Relaxed surfaces of HgZn3Te4 (P-43m)

Miller indices refer to the conventional cell with roughly a = 6.2 Å. A slab's termination, or an adsorbate's site, needn't be the most stable one. Unless it was free, the lattice is the bulk crystal's, which may come from another functional.

A (110) slab (3 Hg, 12 Te and 9 Zn atoms), relaxed in r2SCAN+rVV10 with the first 8 atoms held:
24
Lattice="6.1913 0 0 0 8.7559 0 0 0 25.2963" pbc="T T F"
Te 1.612 4.378 11.508
Zn 3.096 2.189 11.599
Zn 3.096 6.567 11.599
Te 1.612 0 11.691
Zn 0 0 13.788
Te 4.579 2.098 13.788
Hg 0 4.378 13.788
Te 4.579 6.658 13.788
Te 1.662 0 6.88
Te 1.399 4.378 7.111
Zn 2.68 2.217 7.774
Zn 2.68 6.538 7.774
Hg 0.174 0 9.243
Zn 0.032 4.378 9.355
Te 4.638 2.251 9.462
Te 4.638 6.505 9.462
Te 1.658 0 15.854
Zn 3.158 2.185 16.043
Zn 3.158 6.571 16.043
Te 1.65 4.378 16.053
Hg 5.758 0 17.636
Zn 5.754 4.378 17.563
Te 4.439 2.3 18.326
Te 4.439 6.455 18.326

A (100) slab (3 Hg, 12 Te and 9 Zn atoms), relaxed in r2SCAN+rVV10:
24
Lattice="6.1913 0 0 0 6.1913 0 0 0 32.834" pbc="T T F"
Zn 3.096 0 8.523
Te 4.71 1.84 8.54
Te 1.482 4.351 8.54
Hg 0 0 10.14
Zn 3.096 3.096 10.268
Te 1.605 1.579 11.843
Te 4.586 4.613 11.843
Zn 3.096 0 13.345
Zn 0 3.096 13.304
Te 4.583 1.623 14.806
Te 1.608 4.569 14.806
Hg 0 0 16.417
Zn 3.096 3.096 16.417
Te 1.623 1.608 18.028
Te 4.569 4.583 18.028
Zn 3.096 0 19.53
Zn 0 3.096 19.489
Te 4.613 1.605 20.991
Te 1.579 4.586 20.991
Zn 3.096 3.096 22.566
Hg 0 0 22.694
Te 1.84 1.482 24.294
Zn 0 3.096 24.311
Te 4.351 4.71 24.294

A (310) slab (6 Hg, 24 Te and 18 Zn atoms), relaxed in r2SCAN+rVV10 with the first 24 atoms held:
48
Lattice="6.1913 0 0 0 19.5788 0 0 0 28.9441" pbc="T T F"
Zn 3.096 4.895 12.025
Zn 3.096 14.684 12.025
Te 4.579 19.497 11.984
Te 4.579 9.871 12.066
Te 1.612 16.683 12.922
Hg 0 1.958 13.004
Zn 0 11.747 13.004
Te 1.612 6.812 13.085
Te 4.579 13.623 13.942
Te 4.579 3.998 14.023
Zn 3.096 8.81 13.983
Zn 3.096 18.6 13.983
Te 1.612 10.809 14.88
Te 1.612 0.938 15.043
Zn 0 5.874 14.962
Hg 0 15.663 14.962
Zn 3.096 2.937 15.94
Te 4.579 7.75 15.9
Zn 3.096 12.726 15.94
Te 4.579 17.703 15.981
Te 1.612 4.936 16.838
Zn 0 0 16.919
Hg 0 9.789 16.919
Te 1.612 14.643 17.001
Te 4.21 2.14 8.022
Hg 6.064 0.313 8.269
Te 1.726 18.257 9.107
Zn 5.603 3.652 9.659
Te 4.305 5.829 9.855
Te 4.358 15.873 9.959
Zn 2.982 0.831 10.058
Hg 0.018 14.046 10.264
Te 1.568 2.946 10.91
Zn 6.141 17.556 11.034
Te 1.865 12.433 11.145
Hg 5.747 7.51 11.431
Zn 2.657 7.15 17.467
Te 4.855 2.155 17.833
Te 4.56 11.873 17.941
Zn 3.055 16.699 17.907
Zn 3.108 0.546 18.437
Zn 6.108 13.845 18.889
Te 1.358 18.472 18.959
Te 1.45 8.658 19.133
Zn 2.529 10.95 19.269
Te 4.749 15.91 19.858
Zn 3.004 14.241 20.315
Te 1.26 12.593 20.87

A (331) slab (8 Hg, 32 Te and 24 Zn atoms), relaxed in r2SCAN+rVV10 with the first 24 atoms held:
64
Lattice="8.7559 0 0 4.3779 19.083 0 0 0 25.9931" pbc="T T F"
Te 8.756 12.136 11.332
Te 2.28 2.448 11.391
Te 6.475 2.448 11.391
Te 4.378 12.094 11.51
Zn 4.378 4.017 11.761
Hg 8.756 4.017 11.761
Zn 6.567 13.559 11.761
Zn 10.945 13.559 11.761
Te 2.28 8.474 12.812
Te 6.475 8.474 12.812
Te 8.756 18.163 12.752
Te 4.378 18.121 12.93
Zn 2.189 0.502 13.182
Zn 6.567 0.502 13.182
Zn 4.378 10.044 13.182
Hg 8.756 10.044 13.182
Te 4.378 5.106 14.173
Te 6.475 14.5 14.232
Te 11.036 14.5 14.232
Te 8.756 5.064 14.351
Zn 2.189 6.528 14.602
Zn 6.567 6.528 14.602
Zn 4.378 16.07 14.602
Hg 8.756 16.07 14.602
Te 2.069 3.151 7.064
Te 6.687 3.151 7.064
Hg 4.378 4.288 7.994
Zn 8.756 4.287 8.078
Te 6.681 9.341 8.34
Te 10.831 9.341 8.34
Te 4.378 18.996 8.438
Te 8.756 18.89 8.509
Zn 2.219 1.286 8.966
Zn 6.536 1.286 8.966
Hg 4.378 10.458 9.303
Zn 8.756 10.439 9.38
Te 8.756 6.115 9.913
Te 6.691 15.376 9.894
Te 10.821 15.376 9.894
Te 4.378 6.084 10.106
Zn 2.187 7.585 10.286
Zn 6.569 7.585 10.286
Hg 4.378 16.951 10.291
Zn 8.756 17.02 10.334
Zn 6.444 12.22 15.393
Zn 11.068 12.22 15.393
Te 2.123 1.499 15.631
Te 6.633 1.499 15.631
Te 4.378 10.761 15.752
Te 8.756 11.078 15.912
Zn 8.756 3.024 16.1
Hg 4.378 3.121 16.227
Zn 8.756 8.502 16.749
Zn 6.548 18.252 16.765
Zn 10.964 18.252 16.765
Te 2.36 7.63 17.001
Te 6.396 7.63 17.001
Te 4.378 16.869 17.124
Te 8.756 17.01 17.301
Zn 2.145 5.311 18.105
Zn 6.611 5.311 18.105
Te 8.756 3.922 18.558
Te 4.378 4.13 18.812
Hg 4.378 9.678 19.425

A (331) slab (8 Hg, 32 Te and 24 Zn atoms), relaxed in r2SCAN+rVV10 with the first 24 atoms held:
64
Lattice="8.7559 0 0 4.3779 19.083 0 0 0 25.9931" pbc="T T F"
Te 8.756 12.136 11.332
Te 2.28 2.448 11.391
Te 6.475 2.448 11.391
Te 4.378 12.094 11.51
Zn 4.378 4.017 11.761
Hg 8.756 4.017 11.761
Zn 6.567 13.559 11.761
Zn 10.945 13.559 11.761
Te 2.28 8.474 12.812
Te 6.475 8.474 12.812
Te 8.756 18.163 12.752
Te 4.378 18.121 12.93
Zn 2.189 0.502 13.182
Zn 6.567 0.502 13.182
Zn 4.378 10.044 13.182
Hg 8.756 10.044 13.182
Te 4.378 5.106 14.173
Te 6.475 14.5 14.232
Te 11.036 14.5 14.232
Te 8.756 5.064 14.351
Zn 2.189 6.528 14.602
Zn 6.567 6.528 14.602
Zn 4.378 16.07 14.602
Hg 8.756 16.07 14.602
Te 2.054 3.162 7.061
Te 6.702 3.162 7.061
Hg 4.378 4.286 7.969
Zn 8.756 4.309 8.085
Te 6.687 9.346 8.338
Te 10.825 9.346 8.338
Te 4.378 19.008 8.535
Te 8.756 18.931 8.585
Zn 2.206 1.297 8.96
Zn 6.55 1.297 8.96
Hg 4.378 10.456 9.295
Zn 8.756 10.445 9.382
Te 8.756 6.124 9.921
Te 6.702 15.367 9.886
Te 10.809 15.367 9.886
Te 4.378 6.08 10.094
Zn 2.193 7.587 10.284
Zn 6.563 7.587 10.284
Hg 4.378 16.856 10.332
Zn 8.756 16.983 10.349
Zn 6.447 12.217 15.395
Zn 11.065 12.217 15.395
Te 2.118 1.495 15.627
Te 6.638 1.495 15.627
Te 4.378 10.765 15.754
Te 8.756 11.071 15.913
Zn 8.756 3.026 16.097
Hg 4.378 3.112 16.207
Zn 8.756 8.488 16.756
Zn 6.55 18.248 16.765
Zn 10.962 18.248 16.765
Te 2.369 7.627 17.004
Te 6.387 7.627 17.004
Te 4.378 16.868 17.124
Te 8.756 17.007 17.301
Zn 2.148 5.302 18.097
Zn 6.607 5.302 18.097
Te 8.756 3.917 18.558
Te 4.378 4.108 18.797
Hg 4.378 9.747 19.402
